Relaxed crystal structures

La2(CN2)NCl (Cmmm), relaxed in r2SCAN:
{"group": "Cmmm", "cell": {"a": 9.632, "b": 13.447, "c": 3.945}, "sites": [["La", "4g", 0.2116, 0, 0], ["La", "4j", 0, 0.3619, 0.5], ["C", "4e", 0.25, 0.25, 0], ["N", "4h", 0.3441, 0, 0.5], ["N", "8p", 0.1729, 0.3225, 0], ["Cl", "4j", 0, 0.1227, 0.5]]}

HfTi2N4 (Fd-3m), relaxed in r2SCAN:
{"group": "Fd-3m", "origin": 2, "cell": {"a": 8.651}, "sites": [["Hf", "8a", 0.125, 0.125, 0.125], ["Ti", "16d", 0.5, 0.5, 0.5], ["N", "32e", 0.2612, 0.2612, 0.2612]]}
